Relaxed structures: In0.3125Al0.375Ga0.3125P/AlAs on AlAs(001)

Each layer is strained to the substrate's lattice, and an alloy is one quasirandom cell.

Bulk In0.3125Al0.375Ga0.3125P, strained in its (001) plane (6 Al, 5 Ga, 5 In and 16 P atoms), relaxed in r2SCAN+rVV10:
32
Lattice="8.0115 0 0 0 8.0115 0 0 0 11.0082" pbc="T T T"
Ga 0.027 4.007 0.691
Ga 3.974 4.008 0.688
Al 0.027 8.01 0.689
Ga 3.974 8.009 0.686
P 6.007 7.917 1.929
P 2 0.012 2.038
P 6.019 4.097 1.957
P 1.987 3.997 2.064
Al 1.988 1.988 3.362
In 6.032 1.987 3.362
Al 1.988 6.027 3.365
Ga 6.021 6.024 3.351
P 4.008 6.009 4.639
P 3.9 2.004 4.7
P 8.01 6.107 4.726
P 0.116 1.903 4.79
Al 0.031 0 6.193
In 0.036 4.01 6.188
In 3.973 4.012 6.193
In 3.974 8.007 6.197
P 6.105 0.1 7.571
P 6.01 3.908 7.658
P 1.902 7.999 7.683
P 2.005 4.013 7.773
Al 1.985 1.986 9.027
Ga 6.024 1.988 9.02
Al 1.988 6.022 9.022
In 6.026 6.029 9.02
P 4.006 1.988 10.348
P 8.009 2.002 10.374
P 0.109 6.01 10.428
P 3.902 6.02 10.399

A superlattice of the two layers (33 Al, 24 As, 9 Ga, 6 In and 24 P atoms), relaxed in r2SCAN:
96
Lattice="8.0115 0 0 0 8.0115 0 0 0 33.5134" pbc="T T T"
Ga 0.014 4.036 0.644
Al 0.015 7.988 0.634
Ga 3.988 7.988 0.641
Ga 3.987 4.033 0.683
P 6.012 7.913 1.908
P 1.976 4.02 2.027
P 6.028 4.106 1.953
P 1.997 8.001 1.983
Al 1.983 1.985 3.313
In 6.034 1.986 3.348
Ga 6.025 6.03 3.347
Al 1.985 6.03 3.354
P 4.004 6.012 4.632
P 3.888 2.004 4.673
P 0.002 6.111 4.725
P 0.124 1.902 4.77
Al 0.032 0.006 6.189
In 3.968 0.001 6.191
In 0.038 4.008 6.183
In 3.967 4.008 6.187
P 6.105 0.102 7.568
P 6.009 3.908 7.659
P 1.898 8 7.687
P 2.001 4.013 7.781
Al 1.981 1.984 9.038
Ga 6.025 1.986 9.029
Al 1.983 6.025 9.036
In 6.028 6.032 9.031
P 4.003 1.979 10.356
P 8.009 1.997 10.399
P 3.899 6.028 10.412
P 0.11 6.014 10.459
Al 0.028 0.001 11.744
Ga 3.971 0 11.728
Ga 0.03 4.003 11.732
Ga 3.972 4.004 11.694
P 5.999 4.091 12.975
P 6.002 7.92 12.987
P 2.003 0.021 13.108
P 2.011 3.985 13.094
Al 2.01 2.005 14.445
In 6.005 2.004 14.413
Al 2.009 6.006 14.404
Ga 6.002 6.003 14.387
P -0.001 6.001 15.734
P 4.008 6.005 15.743
P 0.094 2.006 15.843
P 3.914 2.003 15.852
Al 0.015 4.026 17.107
Al 3.993 4.026 17.108
Al 0.015 7.986 17.094
Al 3.993 7.988 17.108
As 2.004 4.029 18.543
As 6.01 4.01 18.509
As 2.001 7.985 18.54
As 6.013 8.005 18.506
Al 2.004 2 19.936
Al 6.011 2 19.93
Al 6.011 6.009 19.941
Al 2.005 6.009 19.977
As -0.001 2.002 21.361
As 4.009 2.001 21.36
As 4.017 6.008 21.378
As 8.004 6.008 21.378
Al 4.01 0.002 22.792
Al 8.01 0.002 22.791
Al 4.01 4.001 22.793
Al 8.01 4.002 22.792
As 2.004 0 24.212
As 6.01 0.001 24.216
As 2.004 4.005 24.213
As 6.01 4.004 24.218
Al 2.003 2.001 25.635
Al 6.01 2.002 25.637
Al 2.003 6.009 25.637
Al 6.01 6.009 25.639
As 0 2.001 27.057
As 4.008 2.001 27.054
As 0 6.01 27.064
As 4.007 6.01 27.061
Al 4.008 0.005 28.482
Al 8.01 0.004 28.488
Al 4.008 4.001 28.476
Al 8.01 4.001 28.481
As 2.007 0.013 29.903
As 6.005 0.007 29.914
As 2.006 3.994 29.892
As 6.006 4.001 29.903
Al 2.004 2.01 31.342
Al 6.007 2.01 31.343
Al 2.005 6.003 31.293
Al 6.006 6.004 31.323
As 0.017 6.011 32.706
As 3.988 5.999 32.722
As 4.006 2.016 32.774
As 8.01 2.006 32.761
